Relaxed crystal structures

Pd(HF2)F4 (C2/m), relaxed in r2SCAN:
{"group": "C2/m", "cell": {"a": 5.092, "b": 8.477, "c": 5.248, "beta": 117.75}, "sites": [["Pd", "2a", 0, 0, 0], ["H", "2c", 0, 0, 0.5], ["F", "4i", 0.1711, 0, 0.7384], ["F", "8j", 0.2345, 0.346, 0.7737]]}

Pd(HF2)F4 (C2/c), relaxed in r2SCAN:
{"group": "C2/c", "cell": {"a": 5.007, "b": 8.6, "c": 10.351, "beta": 121.11}, "sites": [["Pd", "4e", 0, 0.0684, 0.25], ["H", "4a", 0, 0, 0], ["F", "8f", 0.1478, 0.0679, 0.1099], ["F", "8f", 0.7121, 0.916, 0.1335], ["F", "8f", 0.7103, 0.2206, 0.1355]]}

Cu2TcBr6 (R-3), relaxed in r2SCAN:
{"group": "R-3", "cell": {"a": 6.627, "c": 18.96}, "sites": [["Cu", "6c", 0, 0, 0.2638], ["Tc", "3a", 0, 0, 0], ["Br", "18f", 0.0109, 0.3148, 0.0788]]}

Cu2TcBr6 (P21/c), relaxed in r2SCAN:
{"group": "P2_1/c", "cell": {"a": 6.529, "b": 11.434, "c": 6.668, "beta": 112.03}, "sites": [["Tc", "2a", 0, 0, 0], ["Cu", "4e", 0.3681, 0.3451, 0.1474], ["Br", "4e", 0.259, 0.156, 0.2484], ["Br", "4e", 0.7657, 0.1593, 0.7612], ["Br", "4e", 0.7702, 0.0103, 0.23]]}
